Relaxed structures: Fm-3m Pt(111) on F-43m InP(110)

11 cells of Pt(111) on 3 of InP(110), with [2-31] along [1-1-2]; the film is strained by +3.1% and −3.3% in the plane and +0.2% along its normal. The learned potential PET-MAD placed the film on the substrate, for up to three pairs of terminations. DFT then relaxed up to 6 Å on each side of the interface, with the rest of the substrate held and the rest of the film rigid, and the same atoms of each slab alone.

The interface (In33P33Pt66), relaxed in r2SCAN+rVV10:
132
Lattice="4.162 5.886 0 -8.3241 5.886 0 0 0 48" pbc="T T F"
P -2.083 4.235 6.721
P 2.079 4.235 6.721
P -2.083 10.121 6.721
In -4.165 5.468 7.382
In -0.003 5.468 7.382
In -4.165 11.354 7.382
In -2.078 2.93 8.941
In -6.24 8.816 8.941
In -2.078 8.816 8.941
P 0.002 1.466 9.041
P -4.16 7.352 9.041
P 0.002 7.352 9.041
P -2.08 4.383 11.075
P 2.082 4.383 11.075
In -4.16 5.865 11.135
In 0.002 5.865 11.135
P -2.08 10.269 11.075
In -4.16 11.752 11.135
P 0 1.472 13.181
In -2.081 2.943 13.181
In 2.081 2.943 13.181
P -4.162 7.357 13.181
P 0 7.357 13.181
In -2.081 8.829 13.181
In 0 0 15.262
P -6.243 4.414 15.262
P -2.081 4.415 15.262
P 2.081 4.415 15.262
In -4.162 5.886 15.262
In 0 5.886 15.262
P 0 1.472 17.343
In -2.081 2.943 17.343
In 2.081 2.943 17.343
P -4.162 7.357 17.343
P 0 7.357 17.343
In -2.081 8.829 17.343
In 0 0 19.424
P -6.243 4.414 19.424
P -2.081 4.415 19.424
P 2.081 4.415 19.424
In -4.162 5.886 19.424
In 0 5.886 19.424
P 0 1.472 21.505
In -2.081 2.943 21.505
In 2.081 2.943 21.505
P -4.162 7.357 21.505
P 0 7.357 21.505
In -2.081 8.829 21.505
P 2.126 4.512 23.522
In -4.204 5.825 23.525
In -0.014 5.866 23.549
P -2.093 4.411 23.618
In -8.258 5.929 23.597
P -2.105 10.238 23.649
P -4.25 7.32 25.545
P 0.037 1.661 25.558
In 2.133 3.114 25.605
P 0.042 7.363 25.585
In -2.119 8.721 25.745
In -2.1 3.048 25.796
In -4.538 6.16 27.762
In -7.63 6.728 27.809
In 0.139 6.414 27.878
P 2.221 4.005 28.072
P -2.201 3.624 28.345
P -2.638 8.9 28.277
Pt -4.138 10.374 29.014
Pt -2.97 2.112 29.845
Pt -3.39 4.919 29.761
Pt 1.569 5.332 29.842
Pt -6.447 8.463 29.777
Pt -0.602 3.777 29.894
Pt -6.093 5.843 29.919
Pt -3.744 7.654 29.852
Pt -1.303 9.126 30.008
Pt -0.435 1.079 30.13
Pt -1.193 6.436 30.067
Pt -4.388 6.066 32.118
Pt -4.787 8.753 32.134
Pt 0.86 3.904 32.205
Pt 3.144 5.48 32.234
Pt 0.547 6.591 32.187
Pt -7.009 7.141 32.212
Pt -2.561 10.351 32.182
Pt -1.399 2.328 32.281
Pt -4.027 3.39 32.259
Pt -1.785 4.994 32.257
Pt -2.151 7.688 32.276
Pt 0.254 2.46 34.482
Pt -2.405 3.534 34.504
Pt 2.512 4.048 34.46
Pt -5.075 4.615 34.464
Pt -0.147 5.137 34.477
Pt -7.725 5.678 34.468
Pt -2.824 6.218 34.48
Pt 2.111 6.729 34.492
Pt -5.443 7.269 34.453
Pt -0.524 7.813 34.486
Pt -3.191 8.905 34.465
Pt -0.413 1.008 36.716
Pt -0.791 3.684 36.716
Pt -3.44 4.754 36.716
Pt 1.479 5.289 36.716
Pt -6.089 5.824 36.716
Pt -1.17 6.359 36.716
Pt -3.818 7.429 36.716
Pt 1.1 7.965 36.716
Pt -6.467 8.5 36.716
Pt -1.548 9.035 36.716
Pt -4.197 10.105 36.716
Pt -1.436 2.238 38.966
Pt -4.084 3.308 38.966
Pt 0.835 3.844 38.966
Pt -1.814 4.914 38.966
Pt 3.105 5.449 38.966
Pt -4.463 5.984 38.966
Pt 0.456 6.519 38.966
Pt -7.111 7.054 38.966
Pt -2.192 7.589 38.966
Pt -4.841 8.659 38.966
Pt -2.571 10.265 38.966
Pt 0.197 2.398 41.257
Pt -2.451 3.469 41.257
Pt 2.467 4.004 41.257
Pt -5.1 4.539 41.257
Pt -0.181 5.074 41.257
Pt -7.749 5.609 41.257
Pt -2.83 6.144 41.257
Pt 2.089 6.679 41.257
Pt -5.478 7.214 41.257
Pt -0.56 7.749 41.257
Pt -3.208 8.819 41.257

The strained slab of Fm-3m Pt(111) alone (Pt66), relaxed in r2SCAN+rVV10:
66
Lattice="4.162 5.886 0 -8.3241 5.886 0 0 0 25.6" pbc="T T F"
Pt -0.348 1.135 7.197
Pt -2.995 2.205 7.197
Pt 1.922 2.74 7.197
Pt -0.725 3.811 7.197
Pt -3.376 4.88 7.197
Pt 1.545 5.416 7.197
Pt -6.024 5.951 7.197
Pt -1.106 6.486 7.197
Pt -3.753 7.556 7.197
Pt -1.483 9.161 7.197
Pt -4.132 10.231 7.197
Pt -1.375 2.34 9.468
Pt -4.024 3.41 9.467
Pt 0.895 3.945 9.468
Pt -1.753 5.015 9.467
Pt 3.166 5.55 9.468
Pt -4.402 6.085 9.468
Pt 0.517 6.62 9.467
Pt -7.05 7.156 9.468
Pt -2.132 7.69 9.468
Pt -4.78 8.761 9.468
Pt -2.51 10.366 9.468
Pt 0.243 2.488 11.695
Pt -2.406 3.558 11.695
Pt 2.513 4.093 11.695
Pt -5.054 4.628 11.695
Pt -0.136 5.164 11.695
Pt -7.703 5.699 11.695
Pt -2.784 6.234 11.695
Pt 2.134 6.769 11.695
Pt -5.433 7.304 11.695
Pt -0.514 7.839 11.695
Pt -3.162 8.909 11.695
Pt -0.411 1.034 13.924
Pt 1.859 2.639 13.924
Pt -0.79 3.709 13.924
Pt -3.438 4.779 13.924
Pt 1.481 5.314 13.924
Pt -6.087 5.849 13.924
Pt -1.168 6.385 13.924
Pt -3.816 7.455 13.924
Pt 1.102 7.99 13.924
Pt -1.546 9.06 13.924
Pt -4.195 10.13 13.924
Pt -1.434 2.264 16.173
Pt -4.082 3.334 16.173
Pt 0.836 3.869 16.173
Pt -1.812 4.939 16.173
Pt 3.107 5.474 16.173
Pt -4.461 6.009 16.173
Pt 0.458 6.544 16.173
Pt -7.109 7.079 16.173
Pt -2.19 7.614 16.173
Pt -4.839 8.685 16.173
Pt -2.569 10.29 16.173
Pt 0.199 2.424 18.464
Pt -2.45 3.494 18.464
Pt 2.469 4.029 18.464
Pt -5.098 4.564 18.464
Pt -0.179 5.099 18.464
Pt -7.747 5.634 18.464
Pt -2.828 6.169 18.464
Pt 2.091 6.704 18.464
Pt -5.476 7.239 18.464
Pt -0.558 7.774 18.464
Pt -3.206 8.845 18.464
